Relaxed structures from a DFT study of these cases:
- MoCl5 adsorbed on a full inhibitor layer of trimethoxy(propyl)silane (bound by Si(nPr)(OMe)3 → SiC5H13O2* + CH2O* + ½ H2; 2.0 per nm²) on bare W(110)
- the reaction MoCl5 → MoCl4* + Cl* at a full inhibitor layer of trimethoxy(propyl)silane (bound by Si(nPr)(OMe)3 → SiC5H13O2* + CH2O* + ½ H2; 2.0 per nm²) on bare W(110)
- MoCl5 adsorbed on a full inhibitor layer of trimethoxy(propyl)silane (bound by Si(nPr)(OMe)3 → SiC5H13O2* + CH2O* + ½ H2; 2.0 per nm²), less one molecule per cell, on bare W(110)
- the reaction MoCl5 → MoCl4* + Cl* at a full inhibitor layer of trimethoxy(propyl)silane (bound by Si(nPr)(OMe)3 → SiC5H13O2* + CH2O* + ½ H2; 2.0 per nm²), less one molecule per cell, on bare W(110)

They can include metastable forms and reference structures, such as a clean host or a free molecule. Learned potentials proposed many of the starting structures, and made any amorphous part.

A slab (C18Cl5H45MoO9Si3W84), relaxed in r2SCAN+rVV10 with the first 42 atoms held:
165
Lattice="12.9382 0 0 -5.9863 11.47 0 0 0 27.5" pbc="T T F"
W 3.862 0.273 6
W 11.586 0.819 6
W 6.373 1.365 6
W 1.159 1.912 6
W 8.883 2.458 6
W 3.669 3.004 6
W -1.545 3.55 6
W 6.179 4.096 6
W 0.965 4.643 6
W 8.69 5.189 6
W 3.476 5.735 6
W -1.738 6.281 6
W 5.986 6.827 6
W 0.772 7.374 6
W 8.497 7.92 6
W 3.283 8.466 6
W -1.931 9.012 6
W 5.793 9.558 6
W 0.579 10.104 6
W -4.635 10.651 6
W 3.09 11.197 6
W 0 0 8.235
W 7.724 0.546 8.235
W 2.51 1.092 8.235
W 10.235 1.639 8.235
W 5.021 2.185 8.235
W -0.193 2.731 8.235
W 7.531 3.277 8.235
W 2.317 3.823 8.235
W 10.042 4.37 8.235
W 4.828 4.916 8.235
W -0.386 5.462 8.235
W 7.338 6.008 8.235
W 2.124 6.554 8.235
W -3.09 7.101 8.235
W 4.635 7.647 8.235
W -0.579 8.193 8.235
W 7.145 8.739 8.235
W 1.931 9.285 8.235
W -3.283 9.832 8.235
W 4.441 10.378 8.235
W -0.772 10.924 8.235
W -4.636 10.64 10.391
W 3.883 0.269 10.474
W 11.568 0.82 10.468
W 6.381 1.375 10.475
W 1.173 1.92 10.477
W 8.874 2.479 10.458
W 3.68 2.99 10.465
W -1.543 3.562 10.482
W 6.187 4.097 10.491
W 0.986 4.638 10.471
W 8.685 5.189 10.513
W 3.475 5.71 10.49
W -1.754 6.29 10.483
W 5.963 6.838 10.473
W 0.775 7.356 10.461
W 8.489 7.904 10.475
W 3.284 8.472 10.523
W -1.934 9.005 10.458
W 5.778 9.568 10.464
W 0.579 10.089 10.484
W 3.082 11.216 10.46
W 7.737 0.537 12.591
W 2.478 1.041 12.63
W 10.194 1.627 12.629
W 4.849 4.962 12.599
W 7.177 8.76 12.609
W 1.98 9.377 12.646
W -3.312 9.85 12.57
W -0.779 10.903 12.625
W 6.98 11.387 12.57
W 5.024 2.138 12.696
W -0.186 2.726 12.663
W 10.008 4.315 12.723
W -0.385 5.399 12.684
W 7.303 6.035 12.703
W 2.066 6.553 12.721
W -3.063 7.18 12.687
W 4.626 7.706 12.705
W -0.552 8.095 12.675
W 7.483 3.292 12.755
W 2.327 3.702 12.797
W 4.474 10.409 12.823
O 11.514 1.878 14.174
O -2.004 9.938 14.195
C 11.66 0.479 14.334
O 8.536 6.563 14.343
C -1.933 8.502 14.442
H -0.139 0.304 14.509
Cl 3.179 5.297 14.546
C 7.427 7.412 14.456
Cl 1.244 8.11 14.538
H 7.729 8.493 14.626
O 4.797 2.03 14.822
Mo 0.88 4.406 14.769
Cl -1.586 5.124 14.797
O 2.494 0.842 14.898
Si 3.088 2.398 15.049
O 7.311 3.368 14.957
H -2.85 8.181 14.955
Si 9.017 3.453 15.164
O 4.425 7.748 15.175
H -1.139 8.29 15.169
Si 4.423 9.442 15.238
H 11.279 0.241 15.318
H 6.521 1.05 15.349
H 5.495 4.222 15.31
H 6.749 7.109 15.252
H -4.226 10.468 15.35
H 9.354 1.019 15.591
H 5.016 0.163 15.711
C 5.498 1.145 15.712
C 6.472 4.19 15.777
H 6.737 10.037 15.816
H 6.891 5.189 15.864
C -3.876 11.351 15.883
O 3.059 9.962 16.032
C 9.483 1.937 16.17
O 9.047 4.653 16.305
H 10.556 2.033 16.372
Cl 0.182 2.701 16.371
C 4.222 7.047 16.42
H 1.31 0.297 16.492
H 4.874 6.172 16.457
H 3.182 6.742 16.53
C 5.877 9.838 16.462
H -3.02 11.079 16.5
H 5.497 1.57 16.717
C 3.251 3.036 16.84
H 6.413 3.747 16.773
Cl 0.818 5.915 16.756
H 4.25 3.485 16.884
H 5.646 10.81 16.919
H 2.553 3.86 16.997
H 4.472 7.699 17.249
H 6.575 7.92 17.247
H -2.555 5.823 17.342
H 2.059 8.674 17.317
C 2.6 9.626 17.33
H 7.843 1.178 17.356
H 10.723 4.093 17.435
C 9.921 4.835 17.404
C 8.715 1.823 17.5
H -4.447 9.431 17.544
C 6.378 8.935 17.602
H 1.918 10.409 17.668
H 8.321 2.792 17.82
H 3.746 1.21 17.947
C 3.098 2.087 18.037
H 2.072 1.719 18.071
H 3.42 9.558 18.054
C 7.654 9.47 18.246
H 10.02 0.302 18.325
H 9.344 4.774 18.333
H 5.613 8.845 18.38
C 9.594 1.264 18.614
H -5.407 10.507 18.567
H 10.426 1.942 18.818
H 7.934 8.876 19.118
C 3.414 2.819 19.337
H 4.444 3.187 19.342
H 9.035 1.122 19.542
H 2.752 3.679 19.458
H 3.287 2.167 20.204

A slab (C12Cl5H30MoO6Si2W84, net moment 0.8 μB), relaxed in r2SCAN+rVV10 with the first 42 atoms held:
140
Lattice="12.9382 0 0 -5.9863 11.47 0 0 0 25" pbc="T T F"
W 3.862 0.273 6
W 11.586 0.819 6
W 6.373 1.365 6
W 1.159 1.912 6
W 8.883 2.458 6
W 3.669 3.004 6
W -1.545 3.55 6
W 6.179 4.096 6
W 0.965 4.643 6
W 8.69 5.189 6
W 3.476 5.735 6
W -1.738 6.281 6
W 5.986 6.827 6
W 0.772 7.374 6
W 8.497 7.92 6
W 3.283 8.466 6
W -1.931 9.012 6
W 5.793 9.558 6
W 0.579 10.104 6
W -4.635 10.651 6
W 3.09 11.197 6
W 0 0 8.235
W 7.724 0.546 8.235
W 2.51 1.092 8.235
W 10.235 1.639 8.235
W 5.021 2.185 8.235
W -0.193 2.731 8.235
W 7.531 3.277 8.235
W 2.317 3.823 8.235
W 10.042 4.37 8.235
W 4.828 4.916 8.235
W -0.386 5.462 8.235
W 7.338 6.008 8.235
W 2.124 6.554 8.235
W -3.09 7.101 8.235
W 4.635 7.647 8.235
W -0.579 8.193 8.235
W 7.145 8.739 8.235
W 1.931 9.285 8.235
W -3.283 9.832 8.235
W 4.441 10.378 8.235
W -0.772 10.924 8.235
W 11.593 0.816 10.444
W 5.999 6.819 10.442
W 3.87 0.285 10.491
W 6.383 1.373 10.488
W 1.161 1.934 10.468
W 8.883 2.466 10.474
W 3.678 2.993 10.471
W -1.547 3.537 10.477
W 6.183 4.096 10.492
W 0.95 4.646 10.472
W 8.689 5.197 10.479
W 3.482 5.721 10.482
W -1.741 6.292 10.473
W 0.795 7.365 10.456
W 8.493 7.918 10.485
W 3.264 8.449 10.476
W -1.944 9.018 10.462
W 5.775 9.547 10.457
W 0.572 10.11 10.473
W -4.644 10.664 10.453
W 3.079 11.173 10.475
W 7.705 0.486 12.624
W 10.252 1.608 12.612
W 10.065 4.401 12.615
W 4.827 4.92 12.629
W -0.371 5.474 12.632
W -0.563 8.164 12.58
W 7.158 8.779 12.621
W 4.451 10.327 12.626
W 6.949 11.451 12.568
W 2.465 1.087 12.681
W 5.052 2.18 12.71
W -0.189 2.701 12.735
W 2.365 3.791 12.677
W 7.334 6.034 12.709
W 2.123 6.477 12.749
W -3.099 7.235 12.734
W 4.57 7.651 12.652
W 1.9 9.263 12.705
W -3.302 9.843 12.657
W -0.775 10.934 12.668
W 7.568 3.306 12.753
O -2.034 10.056 14.293
O 8.484 6.623 14.393
C -1.969 8.613 14.358
C 7.338 7.414 14.475
H -0.848 8.372 14.554
H 7.582 8.519 14.639
Cl 9.384 0.507 14.71
Mo 10.152 2.922 14.832
Cl -1.911 5.244 14.82
O 2.273 9.198 14.848
O 2.517 1.112 14.865
O 4.797 2.326 14.863
Si 3.099 2.754 14.864
O 2.293 6.592 14.943
Si 3.43 7.893 14.855
Cl -0.414 2.349 15.152
Cl 7.771 3.486 15.17
H 6.671 7.082 15.27
H -2.45 8.25 15.271
H -4.697 11.05 15.456
H 6.396 1.311 15.644
H 0.92 10.537 15.585
H 4.844 0.425 15.702
H 0.386 6.942 15.691
C 5.326 1.397 15.824
H 0.972 5.274 15.775
H 5.644 9.514 15.762
C 1.992 0.285 15.907
C 1.261 6.319 15.891
C 1.505 9.695 15.951
H 0.832 8.924 16.33
H 3.734 5.263 16.35
H -3.182 11.2 16.381
C 4.259 8.039 16.541
H 1.469 0.898 16.64
H 4.914 7.166 16.644
C 2.888 3.308 16.656
C 5.089 9.322 16.691
H 2.177 10.023 16.745
H 5.158 1.786 16.83
H 1.856 3.624 16.834
H 4.426 10.185 16.809
H 4.899 4.079 16.869
H 1.637 6.5 16.9
C 3.871 4.42 17.033
H 3.047 2.44 17.309
Cl 10.137 2.753 17.274
H 3.531 7.957 17.359
H 6.78 8.452 17.733
C 6.06 9.266 17.862
H 6.616 10.201 17.96
C 3.716 4.88 18.477
H 2.705 5.248 18.668
H 4.42 5.677 18.724
H 5.533 9.093 18.804
H 3.894 4.053 19.169

A slab (C12Cl5H30MoO6Si2W84, net moment 0.9 μB), relaxed in r2SCAN+rVV10 with the first 42 atoms held:
140
Lattice="12.9382 0 0 -5.9863 11.47 0 0 0 25" pbc="T T F"
W 3.862 0.273 6
W 11.586 0.819 6
W 6.373 1.365 6
W 1.159 1.912 6
W 8.883 2.458 6
W 3.669 3.004 6
W -1.545 3.55 6
W 6.179 4.096 6
W 0.965 4.643 6
W 8.69 5.189 6
W 3.476 5.735 6
W -1.738 6.281 6
W 5.986 6.827 6
W 0.772 7.374 6
W 8.497 7.92 6
W 3.283 8.466 6
W -1.931 9.012 6
W 5.793 9.558 6
W 0.579 10.104 6
W -4.635 10.651 6
W 3.09 11.197 6
W 0 0 8.235
W 7.724 0.546 8.235
W 2.51 1.092 8.235
W 10.235 1.639 8.235
W 5.021 2.185 8.235
W -0.193 2.731 8.235
W 7.531 3.277 8.235
W 2.317 3.823 8.235
W 10.042 4.37 8.235
W 4.828 4.916 8.235
W -0.386 5.462 8.235
W 7.338 6.008 8.235
W 2.124 6.554 8.235
W -3.09 7.101 8.235
W 4.635 7.647 8.235
W -0.579 8.193 8.235
W 7.145 8.739 8.235
W 1.931 9.285 8.235
W -3.283 9.832 8.235
W 4.441 10.378 8.235
W -0.772 10.924 8.235
W 11.604 0.804 10.427
W 0.955 4.659 10.447
W 5.997 6.82 10.446
W 0.794 7.38 10.45
W 3.879 0.28 10.498
W 6.389 1.38 10.506
W 1.164 1.926 10.46
W 8.876 2.454 10.471
W 3.678 2.99 10.47
W -1.543 3.534 10.458
W 6.175 4.1 10.49
W 8.688 5.183 10.505
W 3.481 5.728 10.473
W -1.748 6.281 10.466
W 8.487 7.907 10.491
W 3.262 8.456 10.479
W -1.939 9.013 10.466
W 5.772 9.548 10.453
W 0.578 10.131 10.502
W -4.641 10.652 10.452
W 3.082 11.19 10.48
W 10.282 1.598 12.602
W -0.15 2.753 12.614
W 4.803 4.924 12.612
W -0.382 5.439 12.584
W -0.568 8.137 12.581
W 7.144 8.776 12.633
W 4.435 10.333 12.6
W 6.92 11.434 12.575
W 2.454 1.074 12.671
W 5.004 2.177 12.735
W 2.342 3.793 12.673
W 10.087 4.356 12.656
W 7.316 6.038 12.727
W 2.11 6.479 12.713
W -3.082 7.194 12.718
W 4.548 7.641 12.669
W 1.911 9.305 12.702
W -3.308 9.832 12.652
W -0.78 10.941 12.672
W 7.77 0.58 12.791
W 7.519 3.31 12.757
C -1.967 8.579 14.348
O -2.043 10.025 14.287
O 8.512 6.625 14.38
C 7.378 7.433 14.489
H -0.853 8.351 14.562
H 7.642 8.534 14.646
Cl 11.91 1.61 14.684
O 2.385 1.084 14.843
O 4.634 2.32 14.925
Mo 9.386 2.565 14.869
Si 2.949 2.736 14.884
O 2.169 6.505 14.892
Si 3.313 7.813 14.851
O 2.145 9.095 14.883
Cl -2.329 4.676 15.049
Cl 8.15 0.525 15.212
Cl 7.338 3.755 15.174
H -2.464 8.206 15.248
H 6.724 7.109 15.3
H 0.172 6.683 15.441
H -4.687 10.904 15.383
H 4.987 0.36 15.515
H 0.882 5.07 15.55
H 0.473 10.007 15.65
C 1.071 6.129 15.723
H 5.502 9.459 15.751
C 1.866 0.233 15.867
C 5.078 1.372 15.915
C 1.263 9.34 15.989
H 6.11 1.592 16.16
H 0.824 8.411 16.344
H 3.465 5.191 16.425
H -3.298 11.268 16.439
H 1.205 0.801 16.522
C 4.139 7.974 16.533
C 4.868 9.322 16.637
H 4.142 10.143 16.601
C 2.539 3.245 16.664
H 1.458 3.429 16.686
H 4.85 7.148 16.655
H 4.466 1.468 16.811
H 1.32 6.304 16.771
H 1.82 9.814 16.798
H 5.357 3.71 17.089
Cl 9.862 2.343 17.237
C 3.313 4.454 17.219
H 2.686 2.388 17.332
H 3.409 7.868 17.347
C 4.665 4.107 17.83
H 6.497 8.684 17.92
C 5.718 9.451 17.894
H 6.199 10.431 17.942
H 2.705 4.947 17.985
H 5.13 4.995 18.264
H 4.56 3.367 18.628
H 5.111 9.337 18.795

A slab (C12Cl5H30MoO6Si2W84, net moment 0.8 μB), relaxed in r2SCAN+rVV10 with the first 42 atoms held:
140
Lattice="12.9382 0 0 -5.9863 11.47 0 0 0 25" pbc="T T F"
W 3.862 0.273 6
W 11.586 0.819 6
W 6.373 1.365 6
W 1.159 1.912 6
W 8.883 2.458 6
W 3.669 3.004 6
W -1.545 3.55 6
W 6.179 4.096 6
W 0.965 4.643 6
W 8.69 5.189 6
W 3.476 5.735 6
W -1.738 6.281 6
W 5.986 6.827 6
W 0.772 7.374 6
W 8.497 7.92 6
W 3.283 8.466 6
W -1.931 9.012 6
W 5.793 9.558 6
W 0.579 10.104 6
W -4.635 10.651 6
W 3.09 11.197 6
W 0 0 8.235
W 7.724 0.546 8.235
W 2.51 1.092 8.235
W 10.235 1.639 8.235
W 5.021 2.185 8.235
W -0.193 2.731 8.235
W 7.531 3.277 8.235
W 2.317 3.823 8.235
W 10.042 4.37 8.235
W 4.828 4.916 8.235
W -0.386 5.462 8.235
W 7.338 6.008 8.235
W 2.124 6.554 8.235
W -3.09 7.101 8.235
W 4.635 7.647 8.235
W -0.579 8.193 8.235
W 7.145 8.739 8.235
W 1.931 9.285 8.235
W -3.283 9.832 8.235
W 4.441 10.378 8.235
W -0.772 10.924 8.235
W 11.594 0.815 10.443
W 5.998 6.819 10.443
W 3.87 0.285 10.491
W 6.384 1.372 10.487
W 1.162 1.933 10.466
W 8.883 2.467 10.473
W 3.678 2.993 10.471
W -1.546 3.538 10.477
W 6.182 4.096 10.491
W 0.95 4.646 10.471
W 8.689 5.197 10.48
W 3.481 5.722 10.483
W -1.741 6.291 10.474
W 0.794 7.366 10.458
W 8.493 7.918 10.484
W 3.263 8.449 10.479
W -1.945 9.018 10.462
W 5.774 9.546 10.456
W 0.572 10.109 10.474
W -4.643 10.663 10.453
W 3.079 11.174 10.475
W 7.704 0.484 12.622
W 10.257 1.607 12.608
W 10.065 4.398 12.616
W 4.828 4.919 12.629
W -0.372 5.476 12.631
W -0.567 8.162 12.58
W 7.156 8.78 12.62
W 4.451 10.325 12.629
W 6.95 11.45 12.567
W 2.462 1.087 12.681
W 5.058 2.179 12.708
W -0.189 2.699 12.739
W 2.367 3.792 12.675
W 7.331 6.032 12.708
W -3.105 7.234 12.734
W 4.568 7.653 12.655
W 1.896 9.263 12.71
W -3.301 9.843 12.658
W -0.775 10.93 12.668
W 7.568 3.304 12.753
W 2.122 6.478 12.751
O -2.034 10.051 14.296
O 8.476 6.625 14.392
C -1.986 8.607 14.359
C 7.331 7.418 14.473
H -0.868 8.348 14.551
H 7.574 8.523 14.639
Cl 9.408 0.492 14.685
Mo 10.176 2.914 14.827
Cl -1.916 5.247 14.822
O 2.52 1.12 14.869
O 4.81 2.307 14.856
Si 3.116 2.755 14.857
O 2.296 6.586 14.949
Si 3.424 7.898 14.858
O 2.247 9.188 14.865
Cl -0.389 2.376 15.159
Cl 7.785 3.458 15.169
H 6.663 7.085 15.267
H -2.466 8.246 15.273
H -4.796 11.146 15.468
H 6.388 1.224 15.589
H 4.801 0.422 15.733
H 0.876 5.346 15.736
H 0.432 9.749 15.66
C 5.334 1.371 15.815
H 0.438 7.067 15.754
H 5.556 9.62 15.81
C 1.974 0.3 15.905
C 1.256 6.356 15.898
C 1.474 9.665 15.974
H 3.792 5.279 16.322
H 1.84 10.646 16.276
H -3.23 11.128 16.313
C 4.257 8.049 16.542
C 2.925 3.336 16.641
H 4.97 7.219 16.617
H 1.545 0.925 16.686
C 4.993 9.383 16.723
H 5.228 1.789 16.818
H 1.901 3.677 16.822
H 4.952 4.077 16.812
H 1.56 8.975 16.814
H 4.268 10.195 16.835
H 1.663 6.445 16.908
C 3.933 4.432 16.998
H 3.073 2.473 17.304
Cl 10.124 2.689 17.266
H 3.546 7.894 17.365
H 6.711 8.619 17.802
C 5.938 9.383 17.918
H 6.427 10.352 18.033
C 3.817 4.888 18.448
H 2.814 5.266 18.664
H 4.535 5.677 18.681
H 5.4 9.169 18.845
H 4.002 4.056 19.132

A slab (C12Cl5H30MoO6Si2W84), relaxed in r2SCAN+rVV10 with the first 42 atoms held:
140
Lattice="12.9382 0 0 -5.9863 11.47 0 0 0 25" pbc="T T F"
W 3.862 0.273 6
W 11.586 0.819 6
W 6.373 1.365 6
W 1.159 1.912 6
W 8.883 2.458 6
W 3.669 3.004 6
W -1.545 3.55 6
W 6.179 4.096 6
W 0.965 4.643 6
W 8.69 5.189 6
W 3.476 5.735 6
W -1.738 6.281 6
W 5.986 6.827 6
W 0.772 7.374 6
W 8.497 7.92 6
W 3.283 8.466 6
W -1.931 9.012 6
W 5.793 9.558 6
W 0.579 10.104 6
W -4.635 10.651 6
W 3.09 11.197 6
W 0 0 8.235
W 7.724 0.546 8.235
W 2.51 1.092 8.235
W 10.235 1.639 8.235
W 5.021 2.185 8.235
W -0.193 2.731 8.235
W 7.531 3.277 8.235
W 2.317 3.823 8.235
W 10.042 4.37 8.235
W 4.828 4.916 8.235
W -0.386 5.462 8.235
W 7.338 6.008 8.235
W 2.124 6.554 8.235
W -3.09 7.101 8.235
W 4.635 7.647 8.235
W -0.579 8.193 8.235
W 7.145 8.739 8.235
W 1.931 9.285 8.235
W -3.283 9.832 8.235
W 4.441 10.378 8.235
W -0.772 10.924 8.235
W 1.189 1.894 10.43
W 5.994 6.827 10.447
W -4.64 10.655 10.447
W 3.874 0.276 10.494
W 11.588 0.814 10.47
W 6.374 1.374 10.467
W 8.873 2.458 10.469
W 3.683 2.999 10.469
W -1.56 3.548 10.465
W 6.18 4.103 10.484
W 0.967 4.655 10.451
W 8.689 5.19 10.503
W 3.48 5.728 10.479
W -1.751 6.275 10.487
W 0.793 7.36 10.455
W 8.489 7.911 10.481
W 3.264 8.458 10.483
W -1.943 9.006 10.456
W 5.788 9.568 10.467
W 0.566 10.104 10.475
W 3.079 11.183 10.483
W 7.683 0.504 12.617
W -0.108 2.711 12.563
W 4.82 4.935 12.628
W -0.57 8.136 12.576
W 7.152 8.8 12.614
W -3.31 9.832 12.636
W 12.898 0.006 12.718
W 2.474 1.087 12.675
W 10.241 1.678 12.671
W 5.06 2.192 12.696
W 2.407 3.797 12.693
W 10.073 4.293 12.675
W -0.361 5.441 12.671
W 7.314 6.032 12.709
W -3.105 7.229 12.716
W 4.555 7.679 12.651
W 1.87 9.254 12.702
W 4.407 10.351 12.656
W -0.77 10.923 12.656
W 7.53 3.299 12.752
W 2.101 6.466 12.752
C -1.981 8.6 14.343
O -2.021 10.04 14.263
O 8.495 6.633 14.37
Cl 9.323 0.363 14.529
C 7.347 7.418 14.465
H -0.868 8.336 14.549
Mo -1.355 2.988 14.622
H 7.583 8.525 14.628
O 4.845 2.313 14.849
Cl -1.88 5.326 14.782
O 2.564 1.097 14.879
Si 3.148 2.728 14.889
O 2.256 6.574 14.937
Si 3.392 7.875 14.852
O 2.212 9.158 14.865
Cl 12.423 0.628 15.065
Cl 7.766 3.595 15.093
H 6.69 7.081 15.267
H -2.473 8.251 15.256
H 5.12 0.36 15.502
H -4.145 10.791 15.611
H 6.509 1.472 15.693
H 0.359 7.005 15.661
C 5.427 1.373 15.767
H 5.6 9.475 15.782
H 0.913 5.33 15.862
C 1.218 6.376 15.9
H 0.42 9.259 15.906
H 1.414 10.729 15.922
C 2.334 0.215 15.988
C 1.441 9.641 15.967
H 3.615 5.267 16.323
H -2.704 11.408 16.448
C 4.239 7.977 16.531
H 4.921 7.119 16.578
H 1.686 0.71 16.71
C 2.845 3.28 16.664
H 1.761 3.423 16.742
C 5.032 9.276 16.699
H 5.106 1.616 16.781
H 5.658 3.924 16.775
H 4.345 10.124 16.794
H 1.596 6.615 16.895
H 1.901 9.324 16.903
Cl -0.961 3.096 17.004
C 3.597 4.533 17.132
H 3.069 2.445 17.34
H 3.54 7.835 17.365
C 5.025 4.274 17.592
H 6.715 8.448 17.784
C 5.983 9.254 17.888
H 3.039 4.993 17.955
H 5.48 5.187 17.985
H 6.524 10.199 17.973
H 5.053 3.528 18.392
H 5.444 9.089 18.824
